Relaxed point defects in HgO (Pnma)

Each is one defect in a periodic cell, named by the atoms that it adds and removes. Nearby atoms may have rearranged, and its site needn't be the most stable one. Unless it was free, the lattice is the bulk crystal's, which may come from another functional.

One Hg vacancy (Hg31O32, charge -1, atomic moments summing to 0.9 μB), relaxed in r2SCAN+rVV10:
63
Lattice="0 10.9655 0 6.6431 5.4828 -7.0374 -6.6431 5.4828 -7.0374" pbc="T T T"
Hg 0.734 17.825 -13.234
Hg -0.775 9.663 -11.474
Hg -0.779 15.01 -11.473
O -0.928 17.824 -10.986
O -0.957 12.342 -10.918
O 0.881 9.653 -10.242
O 0.877 15.024 -10.242
Hg 0.728 17.819 -9.761
Hg 0.754 12.336 -9.749
Hg 4.107 12.326 -9.672
Hg -2.549 17.822 -9.716
Hg 4.09 17.815 -9.661
Hg -2.556 12.345 -9.646
O -2.435 9.559 -9.124
O 4.267 9.58 -9.139
O -2.439 15.123 -9.123
O 4.261 15.085 -9.144
O 2.339 6.847 -8.51
O 2.396 12.326 -8.482
O -4.149 6.857 -8.424
O -4.193 12.341 -8.399
Hg 2.572 9.581 -7.957
Hg 2.57 15.077 -7.955
Hg -4.089 9.55 -7.88
Hg -0.766 9.582 -7.926
Hg -4.093 15.132 -7.878
Hg -0.768 15.09 -7.924
O 5.56 6.87 -7.665
O -0.926 6.839 -7.357
O 5.707 12.341 -7.448
O -0.942 12.328 -7.344
O 0.916 9.59 -6.732
O 0.915 15.074 -6.73
O -5.722 9.713 -6.643
O -5.726 14.977 -6.64
Hg 0.78 6.853 -6.168
Hg 4.116 6.855 -6.239
Hg 0.744 12.335 -6.16
Hg 4.07 12.334 -6.206
Hg -2.553 6.857 -6.086
Hg -2.59 12.338 -6.108
O -2.401 9.632 -5.612
O 4.199 9.606 -5.643
O -2.398 15.049 -5.61
O 4.201 15.073 -5.642
O 2.463 6.846 -4.968
O 2.419 12.331 -4.97
O -4.274 12.339 -4.913
O -3.977 6.872 -4.625
Hg -0.76 4.091 -4.365
Hg 2.552 4.114 -4.403
Hg -4.105 4.186 -4.435
Hg -4.109 9.524 -4.435
Hg -0.763 9.611 -4.368
Hg 2.549 9.588 -4.405
O -0.833 6.847 -3.826
O -0.844 12.332 -3.82
O 0.915 4.11 -3.157
O 0.911 9.587 -3.161
Hg 0.805 6.852 -2.591
Hg 0.78 12.335 -2.529
Hg -0.738 3.957 -0.819
Hg -0.744 9.708 -0.826

One interstitial O atom (Hg32O33, charge -2), relaxed in r2SCAN+rVV10:
65
Lattice="0 10.9655 0 6.6431 5.4828 -7.0374 -6.6431 5.4828 -7.0374" pbc="T T T"
Hg 0.799 17.748 -13.157
Hg -0.773 9.618 -11.485
Hg -0.643 15.037 -11.432
O -1.036 12.345 -10.959
O -1.068 17.732 -10.891
O 0.895 9.613 -10.27
O 0.98 15.029 -10.162
Hg -2.687 12.315 -9.716
Hg 0.636 12.277 -9.748
Hg 0.615 17.887 -9.716
Hg 3.98 17.989 -9.738
Hg -2.654 17.754 -9.565
Hg 3.974 12.734 -9.356
O 4.268 9.647 -9.165
O -2.544 15.001 -9.19
O -2.402 9.542 -9.138
O 3.946 15.668 -8.986
O 2.257 7.112 -8.521
O 2.231 12.09 -8.485
O -4.352 12.278 -8.496
O -4.301 6.784 -8.332
Hg -4.242 14.994 -7.963
Hg -4.068 9.562 -7.894
Hg -0.748 9.55 -7.915
Hg 2.582 9.63 -7.947
Hg -0.939 15.04 -7.907
Hg 5.773 15.169 -7.942
Hg 2.328 15.378 -7.814
O -0.89 12.27 -7.467
O -0.932 6.869 -7.446
O 5.887 6.875 -7.432
O 5.75 12.195 -7.253
O -5.722 9.575 -6.655
O 0.921 9.588 -6.693
O 0.697 15 -6.647
O -5.844 15.066 -6.647
Hg -5.763 6.847 -6.156
Hg 0.801 6.889 -6.208
Hg 4.202 6.895 -6.246
Hg -2.541 12.275 -6.216
Hg 0.769 12.345 -6.221
Hg 4.098 12.35 -6.073
Hg -2.457 6.809 -6.016
O -2.563 14.845 -5.818
O 4.393 9.542 -5.681
O -2.341 9.576 -5.617
O 4.206 15.109 -5.649
O 2.548 6.953 -5.037
O -4.176 12.189 -4.929
O 2.388 12.47 -4.948
O -4.182 6.831 -4.833
Hg -4.118 4.067 -4.502
Hg 2.709 9.657 -4.491
Hg -0.805 3.966 -4.389
O -0.656 6.161 -4.427
Hg -0.636 9.733 -4.439
Hg 2.595 4.096 -4.345
Hg -3.967 9.573 -4.325
O -0.962 12.585 -3.926
O 1.098 9.997 -3.298
O 1.059 3.918 -3.017
Hg 0.697 6.613 -2.845
O -0.952 8.214 -2.689
Hg 0.721 12.407 -2.638
Hg -0.729 4.148 -0.887

One interstitial O atom (Hg32O33, charge -1, atomic moments summing to 0.9 μB), loosely relaxed in r2SCAN+rVV10:
65
Lattice="0 10.9655 0 6.6431 5.4828 -7.0374 -6.6431 5.4828 -7.0374" pbc="T T T"
Hg 0.839 12.335 -13.183
Hg 0.799 17.786 -13.174
Hg -0.768 9.601 -11.497
Hg -0.657 15.056 -11.433
O -1.021 12.35 -10.97
O -1.035 17.762 -10.896
O 0.887 9.585 -10.27
O 0.981 15.056 -10.177
Hg -2.659 12.327 -9.716
Hg 0.623 12.284 -9.731
Hg 0.644 17.862 -9.705
Hg 3.994 17.957 -9.712
Hg -2.636 17.78 -9.596
Hg 3.93 12.644 -9.416
O -2.424 9.568 -9.162
O 4.246 9.632 -9.155
O -2.499 15.034 -9.173
O 4.01 15.567 -9.015
O 2.289 7.012 -8.495
O 2.204 12.107 -8.452
O -4.302 12.294 -8.467
O -4.266 6.814 -8.336
Hg -4.195 15.01 -7.971
Hg -4.068 9.565 -7.901
Hg -0.762 9.574 -7.946
Hg 2.569 9.609 -7.932
Hg -0.887 15.069 -7.902
Hg 2.384 15.303 -7.829
O -0.919 6.877 -7.395
O 5.844 6.873 -7.41
O -0.892 12.302 -7.435
O 5.76 12.233 -7.301
O -5.722 9.569 -6.674
O 0.895 9.601 -6.708
O -5.838 14.997 -6.73
O 0.744 15.042 -6.634
Hg 0.786 6.911 -6.179
Hg 4.158 6.888 -6.22
Hg -2.548 12.304 -6.207
Hg 0.779 12.349 -6.203
Hg 4.107 12.355 -6.108
Hg -2.495 6.838 -6.047
O 4.367 9.547 -5.667
O -2.469 14.954 -5.704
O 4.213 15.113 -5.66
O -2.363 9.612 -5.647
O 2.498 6.927 -4.996
O -4.181 12.277 -4.931
O 2.415 12.444 -4.948
O -4.198 6.819 -4.849
Hg 2.686 9.661 -4.474
Hg -0.645 9.794 -4.49
Hg -0.782 3.909 -4.382
Hg -4.093 4.109 -4.449
Hg 2.582 4.1 -4.388
Hg -3.985 9.599 -4.357
O -0.72 6.111 -4.259
O -0.942 12.534 -3.884
O 1.056 9.955 -3.284
O 0.984 3.966 -3.111
O -1.025 8.105 -2.891
Hg 0.715 6.645 -2.745
Hg 0.733 12.384 -2.595
Hg -0.749 4.141 -0.877
Hg -0.861 9.636 -0.944

O in place of one Hg atom (Hg31O33, charge +2), loosely relaxed in r2SCAN+rVV10:
64
Lattice="0 10.9655 0 6.6431 5.4828 -7.0374 -6.6431 5.4828 -7.0374" pbc="T T T"
O -0.167 11.82 -13.556
Hg 0.809 17.793 -13.182
Hg -0.759 9.69 -11.447
Hg -0.755 14.993 -11.446
O -0.77 17.896 -10.972
O -0.985 12.419 -10.771
O 0.891 9.566 -10.207
O 0.884 15.196 -10.206
Hg -2.456 17.821 -9.781
Hg 0.742 12.345 -9.672
Hg 4.081 12.338 -9.742
Hg 4.111 17.816 -9.586
Hg 0.838 17.851 -9.646
Hg -2.605 12.355 -9.524
O -2.43 9.52 -9.171
O -2.411 15.157 -9.179
O 4.259 9.546 -9.117
O 4.259 15.107 -9.122
O -4.105 6.813 -8.543
O 2.436 12.317 -8.527
O -4.313 12.295 -8.391
O 2.467 6.835 -8.34
Hg -4.079 15.083 -7.962
Hg -4.094 9.583 -7.948
Hg -0.773 9.572 -7.938
Hg 2.56 9.576 -7.928
Hg -0.754 15.121 -7.939
Hg 2.572 15.1 -7.918
O -0.985 6.819 -7.394
O 5.725 12.332 -7.362
O -0.916 12.32 -7.335
O 0.893 9.634 -6.718
O -5.736 9.814 -6.705
O -5.707 14.802 -6.726
O 0.907 15.036 -6.708
O -5.741 7.13 -6.503
Hg -2.797 6.834 -6.318
Hg 0.672 6.869 -6.163
Hg 4.092 12.355 -6.159
Hg -2.521 12.338 -6.073
Hg 0.779 12.342 -6.147
Hg 4.249 6.872 -5.869
O 4.253 9.172 -5.666
O 4.233 4.569 -5.649
O -2.503 9.308 -5.619
O -2.493 15.299 -5.643
O -4.87 6.802 -5.437
O 2.275 6.913 -4.884
O -4.169 12.344 -4.862
O 2.458 12.347 -4.942
Hg 2.52 4.25 -4.455
Hg 2.527 9.497 -4.471
Hg -4.132 4.145 -4.416
Hg -0.812 4.138 -4.44
Hg -4.13 9.572 -4.396
Hg -0.813 9.555 -4.436
O -0.914 6.86 -3.906
O -0.901 12.347 -3.793
O 0.873 4.026 -3.239
O 0.878 9.718 -3.248
Hg 0.743 6.842 -2.665
Hg 0.822 12.334 -2.644
Hg -0.737 4.165 -0.885
Hg -0.719 9.513 -0.902

O in place of one Hg atom (Hg31O33, charge +4), loosely relaxed in r2SCAN+rVV10:
64
Lattice="0 10.9655 0 6.6431 5.4828 -7.0374 -6.6431 5.4828 -7.0374" pbc="T T T"
O 0.534 12.98 -13.507
Hg 0.84 17.918 -13.09
Hg -0.742 9.759 -11.518
Hg -0.812 15.013 -11.418
O -0.768 17.914 -10.899
O -1.031 12.48 -10.817
O 0.967 9.561 -10.396
O 0.886 15.178 -10.247
Hg 0.735 12.385 -9.741
Hg 4.092 12.395 -9.659
Hg -2.456 17.842 -9.726
Hg 4.11 17.794 -9.58
Hg 0.832 17.863 -9.588
Hg -2.614 12.22 -9.508
O 4.081 9.737 -9.314
O -2.42 9.627 -9.221
O -2.477 15.086 -9.212
O 4.142 15.051 -9.106
O -4.136 6.879 -8.526
O 2.375 12.353 -8.489
O 2.483 6.819 -8.328
O -4.293 11.914 -8.293
Hg -4.127 9.345 -8.008
Hg -0.795 9.572 -7.952
Hg 2.454 9.669 -8.031
Hg -4.169 15.094 -8.048
Hg -0.851 15.113 -7.957
Hg 2.461 15.11 -7.887
O -0.855 12.16 -7.388
O -1.068 7.028 -7.313
O 5.855 11.908 -7.22
O 6.09 7.029 -7.133
O -5.932 8.983 -6.78
O -5.786 14.884 -6.804
O 0.881 9.515 -6.721
O 0.772 15.174 -6.697
Hg 0.835 12.352 -6.227
Hg -2.648 6.697 -6.053
Hg 0.652 6.912 -6.124
Hg 4.161 12.245 -6.117
Hg -2.459 12.382 -6.1
Hg 4.181 6.941 -5.943
O 4.247 4.591 -5.674
O 4.209 9.316 -5.685
O -2.53 9.755 -5.659
O -2.334 15.005 -5.703
O 2.482 12.556 -5.009
O 2.316 6.826 -4.901
O -4.129 12.923 -4.849
Hg -4.06 4.092 -4.613
O -4.044 6.153 -4.62
Hg 2.504 9.497 -4.482
Hg -0.714 4.049 -4.407
Hg 2.571 4.227 -4.438
Hg -0.83 9.614 -4.447
Hg -4.134 9.682 -4.419
O -0.843 6.99 -3.805
O -0.925 12.317 -3.806
O 0.873 9.658 -3.256
O 0.934 3.991 -3.164
Hg 0.824 12.313 -2.687
Hg 0.774 6.786 -2.552
Hg -0.939 4.102 -1.005
Hg -0.819 9.53 -0.919

O in place of one Hg atom (Hg31O33, charge +1, atomic moments summing to 0.9 μB), loosely relaxed in r2SCAN+rVV10:
64
Lattice="0 10.9655 0 6.6431 5.4828 -7.0374 -6.6431 5.4828 -7.0374" pbc="T T T"
O -0.187 11.833 -13.524
Hg 0.79 17.798 -13.158
Hg -0.752 9.685 -11.461
Hg -0.753 15.028 -11.452
O -0.769 17.867 -10.955
O -1.001 12.411 -10.82
O 0.896 9.569 -10.218
O 0.893 15.179 -10.21
Hg -2.463 17.826 -9.785
Hg 0.719 12.35 -9.706
Hg 4.066 12.333 -9.737
Hg -2.613 12.347 -9.56
Hg 0.84 17.843 -9.637
Hg 4.112 17.813 -9.583
O -2.415 9.55 -9.179
O -2.377 15.136 -9.196
O 4.269 9.542 -9.108
O 4.288 15.108 -9.098
O -4.115 6.821 -8.56
O 2.404 12.323 -8.545
O -4.3 12.296 -8.392
O 2.468 6.837 -8.334
Hg -4.082 9.591 -7.954
Hg -4.045 15.07 -7.975
Hg -0.767 9.577 -7.945
Hg 2.57 9.58 -7.925
Hg -0.738 15.108 -7.948
Hg 2.596 15.092 -7.908
O -1.021 6.844 -7.369
O 5.707 12.301 -7.364
O -0.936 12.332 -7.349
O 0.898 9.629 -6.725
O -5.713 9.805 -6.71
O -5.661 14.802 -6.735
O 0.918 15.048 -6.715
O -5.763 7.151 -6.46
Hg -2.827 6.848 -6.31
Hg 0.645 6.867 -6.152
Hg 0.755 12.343 -6.159
Hg 4.075 12.339 -6.162
Hg -2.543 12.344 -6.085
Hg 4.198 6.89 -5.911
O 4.238 4.491 -5.652
O 4.246 9.262 -5.662
O -2.487 9.372 -5.618
O -2.475 15.265 -5.633
O -4.858 6.778 -5.418
O 2.43 12.352 -4.953
O 2.256 6.891 -4.89
O -4.17 12.34 -4.844
Hg 2.536 4.232 -4.451
Hg 2.534 9.509 -4.46
Hg -4.123 4.127 -4.422
Hg -0.799 4.138 -4.431
Hg -4.122 9.592 -4.402
Hg -0.804 9.562 -4.429
O -0.92 6.861 -3.882
O -0.902 12.346 -3.793
O 0.883 4.053 -3.231
O 0.882 9.681 -3.239
Hg 0.737 6.845 -2.642
Hg 0.819 12.334 -2.649
Hg -0.722 4.163 -0.871
Hg -0.684 9.486 -0.886

O in place of one Hg atom (Hg31O33, charge +3, atomic moments summing to 0.9 μB), loosely relaxed in r2SCAN+rVV10:
64
Lattice="0 10.9655 0 6.6431 5.4828 -7.0374 -6.6431 5.4828 -7.0374" pbc="T T T"
O 0.55 12.99 -13.486
Hg 0.844 17.914 -13.09
Hg -0.749 9.751 -11.514
Hg -0.815 15.03 -11.422
O -0.768 17.88 -10.903
O -1.041 12.441 -10.826
O 0.96 9.559 -10.392
O 0.886 15.171 -10.248
Hg 0.724 12.39 -9.745
Hg 4.078 12.409 -9.661
Hg -2.465 17.828 -9.735
Hg 4.097 17.812 -9.575
Hg 0.818 17.86 -9.575
Hg -2.621 12.222 -9.504
O 4.081 9.704 -9.32
O -2.401 9.589 -9.225
O -2.469 15.081 -9.219
O 4.153 15.128 -9.1
O -4.15 6.85 -8.542
O 2.364 12.401 -8.495
O 2.469 6.869 -8.316
O -4.297 11.936 -8.285
Hg -4.163 15.094 -8.051
Hg -4.107 9.343 -8.007
Hg -0.775 9.582 -7.958
Hg 2.462 9.662 -8.027
Hg -0.844 15.101 -7.96
Hg 2.468 15.105 -7.885
O -0.861 12.189 -7.39
O -1.061 7.038 -7.298
O 5.864 11.904 -7.222
O 6.117 7.024 -7.106
O -5.928 8.993 -6.781
O -5.78 14.874 -6.8
O 0.887 9.586 -6.714
O 0.777 15.152 -6.698
Hg 0.839 12.35 -6.226
Hg -2.65 6.697 -6.055
Hg 0.665 6.905 -6.123
Hg 4.164 12.245 -6.128
Hg -2.457 12.381 -6.095
Hg 4.182 6.925 -5.935
O 4.241 4.556 -5.686
O 4.214 9.31 -5.694
O -2.53 9.741 -5.657
O -2.344 15.004 -5.707
O 2.493 12.554 -5.008
O 2.324 6.838 -4.889
O -4.128 12.909 -4.84
Hg -4.066 4.086 -4.613
O -4.072 6.143 -4.646
Hg 2.502 9.493 -4.491
Hg -0.716 4.063 -4.413
Hg 2.562 4.224 -4.435
Hg -0.826 9.605 -4.446
Hg -4.13 9.677 -4.413
O -0.859 6.975 -3.799
O -0.938 12.335 -3.811
O 0.876 9.645 -3.254
O 0.924 4.023 -3.155
Hg 0.812 12.301 -2.698
Hg 0.765 6.783 -2.55
Hg -0.932 4.089 -1.025
Hg -0.812 9.537 -0.919

O in place of one Hg atom (Hg31O33, charge -1, atomic moments summing to 0.9 μB), loosely relaxed in r2SCAN+rVV10:
64
Lattice="0 10.9655 0 6.6431 5.4828 -7.0374 -6.6431 5.4828 -7.0374" pbc="T T T"
Hg 0.694 17.833 -13.292
O 1.491 12.837 -12.345
Hg -0.769 9.659 -11.471
Hg -0.781 15.031 -11.473
O -0.932 17.826 -11.021
O -1.046 12.323 -10.84
O 0.867 9.619 -10.206
O 0.863 15.091 -10.219
Hg -2.558 17.835 -9.761
Hg 0.712 17.814 -9.763
Hg 0.647 12.33 -9.676
Hg 4.028 12.331 -9.703
Hg -2.686 12.344 -9.631
Hg 4.099 17.804 -9.646
O 4.219 9.585 -9.163
O -2.45 9.546 -9.097
O -2.431 15.133 -9.1
O 4.258 15.108 -9.148
O 2.332 6.86 -8.511
O 2.345 12.36 -8.515
O -4.136 6.873 -8.44
O -4.356 12.372 -8.437
Hg -4.124 9.555 -7.873
Hg -0.767 9.6 -7.917
Hg 2.559 9.588 -7.94
Hg -4.096 15.136 -7.863
Hg -0.751 15.071 -7.92
Hg 2.582 15.09 -7.941
O 5.642 6.892 -7.681
O 5.656 12.403 -7.503
O -0.71 6.899 -7.422
O -0.917 12.332 -7.333
O 0.91 9.64 -6.705
O -5.77 9.799 -6.677
O 0.924 15.06 -6.715
O -5.729 14.999 -6.629
Hg -2.425 6.797 -6.305
Hg 0.943 6.864 -6.176
Hg 4.246 6.867 -6.216
Hg -2.594 12.299 -6.153
Hg 4.053 12.355 -6.22
Hg 0.745 12.333 -6.103
O -2.453 9.443 -5.599
O 4.192 9.622 -5.636
O -2.434 14.96 -5.59
O 4.208 15.064 -5.642
O -4.177 6.455 -5.17
O -4.289 12.252 -4.986
O 2.579 6.851 -4.931
O 2.436 12.335 -4.932
Hg -4.11 3.949 -4.369
Hg -0.771 4.048 -4.377
Hg 2.56 4.126 -4.402
Hg -4.122 9.642 -4.398
Hg -0.79 9.57 -4.377
Hg 2.543 9.591 -4.396
O -0.99 6.803 -3.924
O -0.848 12.293 -3.84
O 0.907 4.137 -3.174
O 0.89 9.575 -3.17
Hg 0.662 6.839 -2.667
Hg 0.765 12.322 -2.516
Hg -0.77 4.001 -0.856
Hg -0.737 9.734 -0.832

One O vacancy (Hg80O79, charge +2), relaxed in r2SCAN+rVV10:
159
Lattice="0 0 14.0748 6.6431 -10.9655 7.0374 13.2861 5.4828 7.0374" pbc="T T T"
Hg 2.459 -1.265 2.697
Hg 4.081 -4.086 4.412
Hg 4.068 1.37 4.461
O 4.25 -6.746 4.942
O 4.196 -1.337 4.936
O 9.051 1.331 5.597
Hg 5.859 -7.016 6.23
Hg 2.541 -1.388 6.184
Hg 5.855 -1.428 6.153
O 5.764 -4.283 6.704
O 5.701 1.321 6.665
O 7.521 -1.542 7.36
O 0.898 -1.381 7.423
O 7.595 -7.384 7.457
Hg 7.546 -9.586 7.649
Hg 7.394 1.339 7.849
Hg 4.099 -4.155 7.929
Hg 7.431 -4.227 7.9
Hg 10.753 -4.165 7.926
Hg 4.087 1.359 7.95
Hg 10.731 1.398 7.895
O 4.172 -6.862 8.441
O 10.814 -1.498 8.447
O 4.18 -1.395 8.437
O 10.813 4.085 8.445
O 9.084 -4.41 9.108
O 9.045 1.301 9.073
Hg 9.102 -6.962 9.727
Hg 5.789 -6.827 9.712
Hg 2.523 -1.376 9.682
Hg 5.841 -1.381 9.654
Hg 9.159 -1.389 9.661
Hg 12.477 -1.414 9.656
Hg 12.432 4.073 9.714
O 12.326 -4.278 10.171
O 5.716 -4.126 10.221
O 12.395 1.314 10.193
O 5.749 1.363 10.168
O 14.157 -6.837 10.829
O 14.154 -1.401 10.849
O 7.462 -6.812 10.937
O 7.508 -1.384 10.874
O 14.102 4.054 10.938
O 0.892 -1.312 10.96
Hg 7.363 -9.598 11.388
Hg 14.013 -4.174 11.371
Hg 7.382 -4.098 11.443
Hg 10.704 -4.144 11.44
Hg 10.75 1.348 11.427
Hg 14.047 1.328 11.435
Hg 4.141 1.375 11.449
Hg 7.431 1.375 11.381
Hg 4.064 -4.062 11.458
O 10.835 -6.895 11.959
O 4.228 -6.844 11.976
O 4.239 -1.407 11.965
O 10.865 -1.412 11.96
O 10.893 4.14 11.964
O 8.992 -9.592 12.631
O 15.671 -4.107 12.58
O 9.079 1.379 12.623
O 9.04 -4.101 12.665
O 2.4 -3.95 12.691
O 15.696 1.372 12.669
Hg 12.504 -6.856 13.169
Hg 15.839 -6.871 13.152
Hg 5.864 -6.828 13.233
Hg 9.184 -6.833 13.214
Hg 5.901 -1.357 13.184
Hg 9.205 -1.382 13.189
Hg 12.518 -1.398 13.189
Hg 15.84 -1.362 13.159
Hg 2.567 -1.27 13.187
Hg 12.516 4.102 13.238
O 18.843 -4.104 13.563
O 5.826 1.393 13.599
O 12.37 -4.143 13.712
O 12.392 1.362 13.734
O 5.747 -4.079 13.756
O 14.18 -6.87 14.369
O 7.536 -6.816 14.449
O 7.549 -1.363 14.425
O 14.192 -1.396 14.394
O 0.957 -0.826 14.501
Hg 7.466 1.387 14.849
Hg 7.429 -9.585 14.928
Hg 14.036 -4.122 14.932
Hg 17.3 -4.11 14.902
Hg 7.421 -4.101 14.973
Hg 10.734 -4.118 14.966
Hg 4.101 -4.039 14.969
Hg 10.744 1.372 14.967
Hg 14.059 1.361 14.957
Hg 4.2 1.367 15.119
O 10.809 -6.869 15.478
O 4.21 -6.691 15.509
O 10.843 -1.372 15.483
O 10.88 4.141 15.497
O 4.096 -0.85 15.553
O 9.053 -9.589 16.198
O 9.075 -4.123 16.199
O 15.679 -4.117 16.182
O 2.436 -3.814 16.157
O 9.054 1.382 16.16
O 15.715 1.396 16.185
Hg 15.777 -6.859 16.684
Hg 9.152 -6.844 16.722
Hg 12.47 -6.848 16.692
Hg 9.172 -1.375 16.692
Hg 12.484 -1.356 16.723
Hg 15.783 -1.362 16.693
Hg 5.822 -1.282 16.715
Hg 5.843 -6.799 16.766
Hg 12.503 4.133 16.77
O 19.05 -4.122 17.142
O 5.716 -3.938 17.236
O 12.387 1.399 17.247
O 12.354 -4.085 17.26
O 5.697 1.364 17.272
O 14.133 -6.849 17.915
O 7.512 -1.404 17.911
O 14.151 -1.324 17.943
O 7.515 -6.834 17.991
Hg 7.429 -9.571 18.38
Hg 14.047 -4.086 18.441
Hg 17.385 -4.097 18.393
Hg 7.415 1.361 18.434
Hg 10.707 -4.153 18.498
Hg 7.386 -4.095 18.464
Hg 10.733 1.374 18.47
Hg 14.042 1.429 18.482
O 10.882 -6.812 19
O 10.853 -1.387 19.028
O 10.901 4.036 19.03
O 15.728 -4.075 19.632
O 9.078 -9.588 19.669
O 9.027 -4.28 19.713
Hg 9.208 -6.937 20.221
Hg 12.55 -6.839 20.209
Hg 15.856 -6.821 20.199
Hg 9.179 -1.421 20.222
Hg 12.51 -1.321 20.237
Hg 15.831 -1.329 20.201
Hg 12.508 4.294 20.317
O 19.076 -4.09 20.704
O 12.395 -4.084 20.781
O 12.411 1.522 20.784
O 14.208 -6.806 21.438
O 14.187 -1.218 21.433
Hg 17.419 -4.088 21.925
Hg 14.087 -4.073 21.954
Hg 14.07 1.479 21.988
O 10.732 -7.372 22.572
O 15.758 -4.037 23.142
Hg 12.462 -6.952 23.722
Hg 15.828 -6.83 23.705
Hg 15.814 -1.357 23.722
O 19.022 -4.045 24.225
Hg 17.363 -4.094 25.462

Hg in place of one O atom (Hg81O79, charge +2), relaxed in r2SCAN+rVV10:
160
Lattice="0 0 14.0748 6.6431 -10.9655 7.0374 13.2861 5.4828 7.0374" pbc="T T T"
Hg 2.551 -1.54 2.645
O 0.896 -1.375 3.879
Hg 4.078 -4.115 4.404
Hg 4.176 1.374 4.69
O 4.202 -6.761 4.916
O 4.188 -1.332 4.933
O 9.073 1.332 5.589
Hg 5.854 -1.429 6.144
Hg 5.842 -6.879 6.161
Hg 2.536 -1.404 6.183
O 5.757 -4.195 6.684
O 5.661 1.339 6.679
O 7.537 -7.143 7.367
O 7.523 -1.463 7.353
O 0.889 -1.396 7.419
Hg 7.332 -9.594 7.543
Hg 7.393 1.362 7.821
Hg 4.109 -4.154 7.925
Hg 7.427 -4.149 7.883
Hg 10.766 -4.089 7.891
Hg 10.733 1.402 7.886
Hg 4.094 1.362 8.034
O 4.203 -1.397 8.437
O 10.842 -1.414 8.432
O 4.232 -6.892 8.455
O 10.87 4.117 8.455
O 9.093 -4.245 9.094
O 9.038 1.344 9.055
Hg 8.984 -9.589 9.628
Hg 9.184 -1.351 9.648
Hg 5.863 -6.885 9.707
Hg 9.193 -6.669 9.677
Hg 2.547 -1.402 9.677
Hg 5.863 -1.374 9.656
Hg 12.5 -1.384 9.654
Hg 12.501 4.129 9.708
O 12.343 -4.175 10.177
O 5.749 -4.136 10.193
O 12.405 1.345 10.185
O 5.729 1.359 10.171
O 7.545 -6.863 10.917
O 14.19 -6.86 10.851
O 7.535 -1.376 10.869
O 14.175 -1.375 10.858
O 0.903 -1.342 10.926
Hg 4.096 -4.09 11.428
Hg 7.4 -4.087 11.427
Hg 10.721 -4.099 11.444
Hg 14.021 -4.137 11.38
Hg 14.046 1.33 11.436
Hg 4.111 1.371 11.449
Hg 7.435 1.38 11.351
Hg 10.755 1.37 11.409
Hg 7.24 -9.605 11.747
O 10.87 -1.392 11.949
O 4.221 -6.86 11.978
O 10.822 -6.888 11.96
O 4.235 -1.395 11.961
O 10.883 4.13 11.97
O 15.675 -4.114 12.592
O 9.081 1.385 12.6
O 9.049 -4.096 12.658
O 15.697 1.376 12.665
O 9.027 -9.593 12.843
Hg 15.815 -6.872 13.147
Hg 5.859 -6.819 13.224
Hg 9.172 -6.821 13.212
Hg 12.493 -6.814 13.172
Hg 5.898 -1.379 13.174
Hg 9.206 -1.363 13.17
Hg 12.515 -1.396 13.187
Hg 15.823 -1.374 13.169
Hg 2.554 -1.341 13.169
Hg 12.511 4.068 13.231
O 18.764 -4.105 13.515
O 5.948 1.383 13.539
O 5.771 -4.115 13.724
O 12.375 -4.14 13.705
O 12.42 1.36 13.722
O 5.846 -9.592 13.753
O 14.166 -6.863 14.379
O 7.524 -6.832 14.447
O 7.555 -1.357 14.405
O 14.181 -1.415 14.407
O 0.896 -1.075 14.401
Hg 7.549 1.386 14.847
Hg 4.122 -4.105 14.938
Hg 14.028 -4.121 14.948
Hg 17.263 -4.117 14.906
Hg 14.083 1.345 14.948
Hg 4.315 1.395 14.86
Hg 7.431 -4.096 14.955
Hg 10.735 -4.106 14.954
Hg 10.787 1.368 14.969
Hg 7.453 -9.597 15.062
O 10.84 -6.87 15.475
O 4.22 -6.786 15.485
O 10.871 -1.364 15.469
O 4.194 -1.13 15.49
O 10.89 4.154 15.476
O 2.45 -3.968 16.143
O 9.078 -4.1 16.187
O 15.667 -4.122 16.208
O 9.109 1.391 16.18
O 15.732 1.354 16.182
O 9.083 -9.596 16.322
Hg 12.502 -6.856 16.691
Hg 15.827 -6.864 16.685
Hg 5.862 -6.825 16.732
Hg 9.182 -6.829 16.712
Hg 9.203 -1.373 16.686
Hg 12.519 -1.357 16.705
Hg 15.837 -1.374 16.699
Hg 5.875 -1.306 16.697
Hg 12.521 4.12 16.737
O 12.328 -4.1 17.214
O 5.713 -4.03 17.226
O 12.408 1.378 17.233
O 19.024 -4.122 17.346
O 5.682 1.381 17.32
O 14.171 -6.861 17.905
O 7.543 -1.372 17.91
O 14.186 -1.348 17.927
O 7.532 -6.844 17.953
Hg 7.419 -9.582 18.411
Hg 7.381 -4.099 18.448
Hg 13.99 -4.092 18.434
Hg 7.441 1.367 18.416
Hg 10.687 -4.127 18.463
Hg 17.291 -4.101 18.461
Hg 10.755 1.361 18.461
Hg 14.07 1.388 18.458
O 10.868 -6.815 18.991
O 10.851 -1.39 18.997
O 10.846 4.037 18.983
O 9.063 -9.586 19.699
O 9.021 -4.197 19.696
O 15.631 -4.08 19.676
O 15.717 1.457 19.697
Hg 9.191 -6.875 20.204
Hg 12.536 -6.805 20.197
Hg 15.843 -6.838 20.2
Hg 9.178 -1.392 20.203
Hg 12.504 -1.332 20.216
Hg 15.823 -1.33 20.207
Hg 12.486 4.141 20.233
O 12.408 -4.049 20.749
O 12.406 1.475 20.764
O 14.19 -6.814 21.428
O 14.171 -1.24 21.43
Hg 14.084 -4.073 21.947
Hg 17.418 -4.106 21.947
Hg 14.067 1.413 21.971
O 10.835 -7.071 22.514
O 15.746 -4.065 23.15
Hg 12.519 -6.908 23.719
Hg 15.851 -6.828 23.709
Hg 15.832 -1.38 23.721
O 19.022 -4.082 24.238
Hg 17.353 -4.111 25.457
